Relaxed surfaces of TiNbO4 (I41md)

Miller indices refer to the conventional cell with roughly a = 6.7 Å, c = 6.0 Å. A slab's termination, or an adsorbate's site, needn't be the most stable one. Unless it was free, the lattice is the bulk crystal's, which may come from another functional.

A (100) slab (8 Nb, 32 O and 8 Ti atoms, net moment 8 μB), relaxed in r2SCAN:
48
Lattice="6.0197 0 0 0 6.6775 0 0 0 27.4482" pbc="T T F"
O 2.971 3.339 7.339
O 0.01 3.339 7.35
Nb 4.511 3.339 8.403
O 1.471 1.3 8.529
O 4.477 1.271 8.522
Ti 1.521 3.339 8.487
O 1.471 5.377 8.529
O 4.477 5.407 8.522
Ti 0.017 0 8.908
Nb 2.941 0 8.946
O 2.977 3.339 9.907
O 5.98 3.339 9.933
O 5.976 0 10.742
O 2.978 0 10.784
Ti 3.01 3.339 11.824
Nb 5.93 3.339 11.877
O 1.458 1.993 11.981
O 4.483 1.974 12.016
O 1.458 4.684 11.981
O 4.483 4.703 12.016
Ti 4.538 0 12.179
Nb 1.388 0 12.253
O 2.955 0 13.449
O 5.979 0 13.549
O 2.969 3.339 13.899
O 5.965 3.339 13.999
Nb 4.398 3.339 15.195
Ti 1.528 3.339 15.269
O 1.473 1.364 15.432
O 1.473 5.313 15.432
O 4.468 1.346 15.467
O 4.468 5.332 15.467
Ti 0 0 15.624
Nb 2.92 0 15.572
O 2.966 3.339 16.706
O 5.988 3.339 16.664
O 2.971 0 17.516
O 5.987 0 17.542
Ti 3.027 3.339 18.54
Nb 5.951 3.339 18.502
O 4.481 2.038 18.919
O 1.467 2.068 18.926
O 1.467 4.609 18.926
O 4.481 4.639 18.919
Nb 1.501 0 19.045
Ti 4.531 0 18.961
O 3.02 0 20.098
O 5.98 0 20.109
